Relaxed structures: amorphous Sn55In31Ga14 oxide

A learned potential made each cell by melting and quenching, and DFT then relaxed it at 0 K.

A cell of the glass, with its volume free (Ga5In11O64Sn20), relaxed in r2SCAN+rVV10:
100
Lattice="10.8587 0 0 0 10.8587 0 0 0 10.8587" pbc="T T T"
O 5.355 2.734 0.086
O 1.776 5.136 0.104
O 1.709 8.332 0.139
O 7.154 9.931 0.189
Sn 6.039 4.811 0.278
In 8.121 7.877 0.316
In 3.524 1.358 0.52
Sn 3.634 8.873 0.541
O 1.737 2.553 0.713
O 8.855 5.885 0.661
O 9.961 8.915 0.702
Sn 10.676 1.69 0.867
O 4.541 5.092 1.536
O 10.325 3.493 1.62
Sn 0.774 9.635 1.559
O 2.793 10.402 1.718
O 7.036 1.245 1.879
Sn 1.322 4.525 1.891
O 6.999 4.14 2.053
Sn 6.965 10.073 2.139
O 7.313 8.075 2.303
O 4.136 8.151 2.329
O 4.232 1.879 2.425
O 10.714 0.376 2.482
In 8.888 4.855 2.58
O 10.786 5.744 2.763
Ga 4.195 6.322 2.795
Sn 6.051 2.663 2.959
O 2.367 5.934 3.121
O 1.61 8.775 3.21
O 5.262 10.251 3.335
O 1.493 3.156 3.416
Ga 3.362 9.651 3.516
O 10.039 8.358 3.784
Sn 0.759 7.099 3.933
O 8.026 10.182 3.911
Sn 3.166 2.235 4.096
O 9.049 3.302 4.084
O 4.638 3.586 4.206
O 5.4 6.333 4.239
In 8.037 7.851 4.31
Ga 10.78 2.855 4.413
In 10.132 10.352 4.445
O 2.712 0.352 4.516
O 8.633 5.912 4.499
O 6.61 1.684 4.607
Sn 6.258 10.596 5.046
O 3.474 8.605 5.237
O 10.78 1.272 5.304
O 6.425 8.659 5.513
O 6.88 4.021 5.624
Ga 4.943 7.555 5.571
O 3.368 5.725 5.745
O 10.82 4.169 5.788
Sn 5.099 4.811 5.779
O 2.432 2.631 5.936
Sn 8.788 4.423 5.871
O 0.76 9.823 5.931
O 0.83 6.932 6.017
O 5.017 0.634 6.383
Sn 1.628 0.786 6.421
In 1.81 4.696 6.429
O 8.906 8.296 6.386
O 7.56 0.151 6.554
Sn 6.596 2.106 6.679
Sn 2.094 8.578 6.789
O 5.677 6.467 6.951
O 8.464 2.767 7.137
O 5.004 3.311 7.173
Sn 10.042 7.182 7.617
O 2.744 10.354 7.568
O 8.937 5.479 7.652
Sn 7.796 9.378 7.706
O 0.87 1.703 8.038
O 3.191 7.479 8.085
O 0.717 8.363 8.33
O 5.888 8.955 8.332
O 9.367 10.575 8.255
In 9.706 1.748 8.394
O 2.122 4.961 8.417
In 4.626 10.788 8.352
O 6.183 1.498 8.713
Sn 5.174 6.94 8.835
Ga 4.89 3.079 9.035
O 8.77 8.14 9.049
O 3.388 2.009 9.295
O 10.734 6.259 9.335
O 4.918 4.915 9.395
In 1.673 3.235 9.458
O 10.436 3.363 9.629
Sn 1.926 6.659 9.649
In 10.487 9.633 9.666
Sn 9.234 4.925 9.792
O 7.568 3.834 10.068
O 6.596 6.665 10.288
O 3.923 7.173 10.42
O 4.333 10.455 10.418
O 9.164 1.221 10.504
In 7.137 1.543 10.644
O 0.8 0.125 10.793

A cell of the glass, with its volume free (Ga5In11O64Sn20), relaxed in r2SCAN+rVV10:
100
Lattice="10.8137 0 0 0 10.8137 0 0 0 10.8137" pbc="T T T"
O 0.073 1.256 0.003
O 6.173 2.498 0.054
O 2.144 6.867 0.393
O 4.544 8.341 0.365
O 2.047 9.449 0.394
O 6.44 10.275 0.393
O 0.94 4.047 0.543
O 7.432 7.555 0.658
O 8.911 3.285 1.023
Sn 6.86 4.04 1.043
O 10.492 6.636 1.053
O 10.526 9.139 1.406
O 5.619 5.761 1.513
O 8.427 0.611 1.64
O 2.025 1.115 1.689
Sn 3.042 8.091 1.716
In 10.493 0.33 1.892
O 3.187 4.657 1.912
O 8.165 5.401 1.909
Sn 1.942 3.114 2.06
Sn 7.089 10.06 2.294
Sn 7.018 7.004 2.655
O 6 3.541 2.778
Ga 9.496 4.227 2.756
Sn 10.399 7.646 2.921
O 5.898 8.616 2.88
O 8.487 8.34 3.004
O 5.667 0.639 3.082
In 3.598 0.657 3.131
O 0.257 3.162 3.114
O 3.341 9.471 3.139
O 1.56 7.675 3.165
Sn 4.641 4.956 3.386
O 3.907 6.836 3.373
O 3.092 2.637 3.665
O 9.854 5.811 3.779
O 10.425 0.406 3.981
In 6.919 2.128 4.006
O 8.721 3.068 4.025
O 7.71 10.694 4.179
O 6.387 6.047 4.333
Sn 3.026 8.169 4.705
Sn 10.489 2.245 4.94
O 10.305 8.346 4.9
O 4.822 3.861 5.177
O 3.84 0.577 5.307
Sn 9.24 10.037 5.312
In 5.799 10.473 5.306
O 4.906 8.601 5.532
In 9.02 5.692 5.731
Sn 3.17 2.545 5.765
O 6.324 1.691 5.914
Ga 6.123 7.234 5.877
O 1.891 9.462 5.861
O 1.318 1.658 5.966
O 10.257 3.915 6.024
O 2.335 6.968 6.174
O 9.394 1.139 6.332
O 2.434 4.283 6.271
O 7.875 7.387 6.42
O 7.46 9.986 6.613
Ga 5.661 4.47 6.723
Sn 0.634 8.049 6.735
O 7.566 4.597 6.837
O 5.065 6.199 6.977
O 10.57 6.267 7.03
O 10.108 9.512 7.161
In 2.865 10.681 7.245
Sn 0.825 4.504 7.364
In 7.538 1.184 7.481
O 3.627 1.837 7.649
In 10.558 0.774 8.117
In 3.337 7.037 8.059
In 8.248 8.765 8.186
O 3.971 9.17 8.231
O 5.836 3.524 8.31
O 0.364 2.854 8.524
Ga 7.719 4.184 8.642
O 1.421 8.08 8.637
O 1.504 0.105 8.823
O 5.994 0.665 8.844
O 1.878 5.412 8.791
O 8.739 10.779 8.991
O 8.438 2.515 9.084
O 6.363 8.25 9.079
Sn 4.673 2.22 9.366
O 9.495 4.902 9.459
O 9.577 7.844 9.588
O 4.28 5.929 9.652
Sn 5.09 9.814 9.773
O 7.095 5.273 10.11
O 3.856 0.551 10.324
Sn 10.261 3.161 10.278
In 7.688 0.987 10.521
O 3.309 3.154 10.466
Sn 5.772 6.896 10.494
Sn 0.617 8.153 10.513
Ga 1.997 0.432 10.605
Sn 2.67 5.023 10.578
Sn 8.897 6.346 10.759

A cell of the glass, with its volume free (Ga5In11O64Sn20), relaxed in r2SCAN+rVV10:
100
Lattice="10.8509 0 0 0 10.8509 0 0 0 10.8509" pbc="T T T"
Sn 8.85 6.848 0.038
O 9.645 2.238 0.167
O 3.772 7.841 0.28
O 5.482 1.429 0.446
In 7.66 1.733 0.401
Sn 10.511 4.028 0.445
Sn 1.541 0.893 0.84
O 6.054 5.191 0.786
Sn 2.223 6.702 0.779
O 1.478 2.984 0.923
Sn 5.23 3.421 1.027
O 8.749 4.994 1.008
O 10.391 7.733 0.999
Sn 9.853 9.756 1.172
O 8.126 10.731 1.245
O 7.671 7.947 1.428
In 6.298 9.798 1.703
O 3.068 0.032 1.846
O 0.686 5.509 1.789
O 3.397 5.483 1.925
O 0.048 0.559 2.119
O 6.973 2.844 2.21
O 1.735 7.94 2.36
O 3.991 3.013 2.501
O 9.994 3.447 2.732
In 2.019 4.063 2.734
Sn 8.153 4.412 2.845
O 5.281 8.271 2.774
Sn 10.754 7.162 2.957
O 5.613 0.498 3.075
O 9.896 9.038 3.079
In 3.342 9.034 3.202
Sn 3.687 1.263 3.419
O 8.933 6.291 3.422
Sn 7.174 7.502 3.357
O 6.455 5.585 3.501
O 1.794 2.192 3.73
Sn 10.586 1.815 3.793
In 4.197 5.917 3.772
O 8.683 1.017 3.889
O 7.381 9.445 4.033
Sn 6.781 1.634 4.296
Ga 9.236 10.118 4.429
O 2.392 4.858 4.632
O 3.101 10.595 4.591
O 7.528 3.511 4.728
O 3.381 7.582 4.66
O 0.057 0.114 4.877
O 0.118 7.188 4.948
O 4.728 1.937 5.11
O 10.755 2.914 5.514
O 7.138 7.272 5.499
O 4.907 5.252 5.572
Sn 6.859 5.185 5.759
In 1.895 3.349 5.987
In 1.86 7.469 5.966
O 6.958 0.752 6.129
O 8.984 9.36 6.1
Sn 6.893 9.451 6.134
O 4.93 9.514 6.206
O 8.76 5.354 6.32
In 9.311 7.329 6.312
Sn 4.118 0.424 6.42
Ga 0.939 0.005 6.451
O 2.286 1.249 6.682
Ga 9.92 4.011 6.77
O 1.475 9.206 7.067
O 0.616 4.933 7.192
In 4.161 5.208 7.453
O 6.273 4.346 7.594
O 8.917 2.793 7.661
O 3.056 3.548 7.704
O 2.668 6.72 7.703
In 6.927 2.214 7.939
O 10.692 0.051 7.999
O 10.5 7.431 7.992
O 7.078 8.805 7.961
O 5.047 1.217 8.11
Ga 0.789 6.028 8.732
O 5.006 6.468 8.849
O 3.581 9.835 8.775
Sn 0.255 9.139 8.882
In 9.938 1.635 9.021
Sn 3.609 7.91 9.168
O 7.928 0.711 9.263
O 0.551 3.104 9.341
O 7.714 6.493 9.374
Ga 7.547 9.731 9.398
Sn 2.489 3.339 9.633
Sn 6.35 5.127 9.653
O 1.508 7.81 9.782
Sn 4.572 0.342 9.858
O 7.029 3.233 9.878
O 2.083 5.33 10.046
O 10.3 5.585 10.005
O 9.18 8.985 10.037
O 2.779 1.32 10.134
O 4.364 3.764 10.096
O 5.946 9.787 10.456
O 0.455 10.373 10.648

A cell of the glass, with its volume free (Ga5In11O64Sn20), relaxed in r2SCAN+rVV10:
100
Lattice="10.8807 0 0 0 10.8807 0 0 0 10.8807" pbc="T T T"
Ga 2.062 10.632 0.064
Sn 7.263 0.369 0.162
Sn 4.833 9.116 0.249
O 7.394 2.432 0.273
Sn 1.901 2.876 0.304
O 10.315 6.797 0.388
O 6.859 9.253 0.465
O 0.458 9.722 0.456
O 2.246 7.007 0.659
Ga 10.289 5.01 0.814
In 4.186 5.894 0.82
Sn 7.379 4.37 1.024
O 1.052 1.246 1.185
In 8.078 7.729 1.3
Sn 0.698 8.002 1.418
O 0.817 4.107 1.495
Sn 10.045 0.456 1.589
O 3.06 10.285 1.675
O 4.589 8.11 1.936
O 8.045 0.116 2.09
O 3.337 2.337 2.055
O 9.066 4.854 2.208
O 6.918 6.274 2.207
O 9.785 8.257 2.484
O 9.534 2.192 2.592
O 6.546 3.695 2.739
O 4.025 5.271 2.736
Sn 2.184 0.888 2.86
O 0.28 10.596 3.102
O 1.62 8.109 3.221
In 7.644 1.826 3.449
Sn 4.492 3.292 3.507
In 10.521 3.861 3.508
Sn 3.655 9.043 3.457
O 5.608 1.47 3.674
O 0.45 5.902 3.652
O 0.914 2.055 3.988
O 2.485 3.898 4.048
Sn 2.474 5.914 3.953
Sn 7.08 5.486 4.061
Sn 10.493 7.713 4.348
O 2.881 10.713 4.396
O 5.213 9.586 4.614
O 3.582 7.443 4.654
O 8.431 4.117 4.769
O 8.628 7.028 4.848
Sn 10.643 0.54 4.875
O 5.484 4.409 4.941
O 8.845 1.282 5.187
O 6.138 6.882 5.19
Sn 5.026 0.492 5.415
O 3.875 2.225 5.419
O 10.249 9.523 5.381
Sn 1.958 2.896 5.709
O 0.116 4.04 5.729
O 2.811 5.489 5.965
O 0.551 7.461 6.111
Sn 7.438 8.084 6.241
O 7.234 10.027 6.155
O 0.899 1.277 6.319
O 6.438 1.66 6.377
Sn 4.431 6.783 6.418
Sn 9.086 4.167 6.673
In 5.748 3.59 6.852
Sn 8.102 0.663 7.105
In 1.047 5.687 7.084
O 7.346 4.87 7.443
Sn 10.735 9.048 7.369
O 4.465 0.041 7.46
O 3.19 7.952 7.511
O 5.964 7.68 7.582
O 8.932 8.05 7.592
O 8.955 2.478 7.728
O 2.153 3.116 7.678
O 4.69 5.268 7.835
O 9.863 10.848 7.811
Ga 3.212 9.714 7.942
O 1.472 10.192 7.923
O 10.105 5.245 7.96
In 0.918 1.348 8.379
O 4.836 2.793 8.568
Ga 3.391 4.1 8.738
O 2.084 5.484 8.826
O 7.085 0.69 8.932
Ga 5.21 1.054 8.896
O 0.432 7.822 8.87
In 6.254 6.187 9.074
In 9.53 6.758 9.22
In 2.431 7.364 9.481
In 9.083 2.565 9.805
O 0.288 2.725 9.839
O 2.51 1.243 9.925
O 3.163 9.438 9.9
O 7.791 7.02 10.219
O 4.655 7.305 10.159
O 8.941 4.543 10.476
O 5.209 0.233 10.637
O 9.282 0.565 10.618
O 3.322 4.117 10.637
O 5.883 4.961 10.775
